Relaxed structures from a DFT study of rutile TiO2 with 1 Al for Ti and 1 interstitial H in 8 formula units; lowest arrangement found, (110) film at 0% biaxial strain

They can include metastable forms, forms that only their symmetry keeps from distorting, and reference structures, such as a clean host or a free molecule. Many lattices were held, and may come from another functional. Learned potentials proposed many of the starting structures, and made any amorphous part.

A crystal, started in the rutile structure (1 Al, 1 H, 16 O and 7 Ti atoms), relaxed in PBEsol while clamped as a (110) film:
25
Lattice="4.6819 4.5597 0.009 4.6147 -4.4928 -0.0049 -4.6509 -0.0424 -5.8717" pbc="T T T"
O 3.095 -1.185 -5.806
H 2.502 -0.385 -5.82
Ti -0.11 -0.01 -5.841
O -3.115 1.332 -5.829
Ti 2.394 2.222 -4.489
Al 2.305 -2.247 -4.387
O 0.86 -0.939 -4.395
O -0.871 0.946 -4.402
O 3.824 0.958 -4.401
O 0.907 3.575 -4.396
O 1.45 -3.194 -2.969
O 3.188 -1.326 -2.956
Ti -0.03 -0.079 -2.964
Ti 4.613 -0.052 -2.937
O 1.468 1.33 -2.942
O 3.213 3.199 -2.923
Ti 2.303 -2.36 -1.584
Ti 2.281 2.226 -1.575
O 0.878 -0.942 -1.461
O 5.51 -0.897 -1.456
O 3.793 0.979 -1.453
O 3.791 -3.581 -1.45
O 3.176 -1.309 -0.005
Ti 0.228 0.073 -0.009
O 6.177 1.301 0

A crystal, started in the rutile structure (1 Al, 1 H, 16 O and 7 Ti atoms), relaxed in r2SCAN+rVV10 while clamped as a (110) film:
25
Lattice="4.669 4.552 0.0067 4.6058 -4.4892 -0.0044 -4.6388 -0.0385 -5.8861" pbc="T T T"
O 3.095 -1.197 -5.816
H 2.513 -0.409 -5.829
Ti -0.103 0.001 -5.849
O -3.108 1.335 -5.84
Ti 2.383 2.228 -4.502
Al 2.299 -2.25 -4.395
O 0.862 -0.939 -4.41
O -0.873 0.949 -4.415
O 3.812 0.956 -4.418
O 0.906 3.573 -4.41
O 1.448 -3.187 -2.982
O 3.179 -1.326 -2.974
Ti -0.024 -0.079 -2.969
O 1.465 1.327 -2.95
Ti 4.601 -0.046 -2.942
O 3.205 3.195 -2.934
Ti 2.301 -2.351 -1.588
Ti 2.272 2.223 -1.576
O 3.781 -3.579 -1.455
O 0.876 -0.939 -1.465
O 5.499 -0.898 -1.464
O 3.783 0.977 -1.46
O 3.17 -1.308 -0.009
Ti 0.224 0.076 -0.003
O 6.152 1.307 -0.005

A crystal, started in the rutile structure (1 Al, 1 H, 16 O and 7 Ti atoms), relaxed in LDA while clamped as a (110) film:
25
Lattice="4.6424 4.4906 0.006 4.588 -4.4372 -0.0044 -4.6161 -0.0333 -5.8277" pbc="T T T"
O 3.058 -1.149 -5.77
H 2.468 -0.334 -5.787
Ti -0.09 0 -5.795
O -3.083 1.3 -5.784
Al 2.293 -2.215 -4.355
O 0.84 -0.949 -4.366
O -0.861 0.948 -4.369
O 3.81 0.952 -4.374
Ti 2.364 2.183 -4.448
O 0.884 3.5 -4.365
O 1.45 -3.17 -2.946
O 3.159 -1.296 -2.938
Ti -0.034 -0.076 -2.941
Ti 4.622 -0.009 -2.912
O 1.464 1.285 -2.926
O 3.169 3.158 -2.905
Ti 2.331 -2.286 -1.571
Ti 2.256 2.187 -1.551
O 0.857 -0.958 -1.452
O 3.782 -3.528 -1.44
O 5.457 -0.914 -1.445
O 3.776 0.976 -1.444
O 3.136 -1.289 -0.015
Ti 0.213 0.051 -0.007
O 6.149 1.233 -0.003
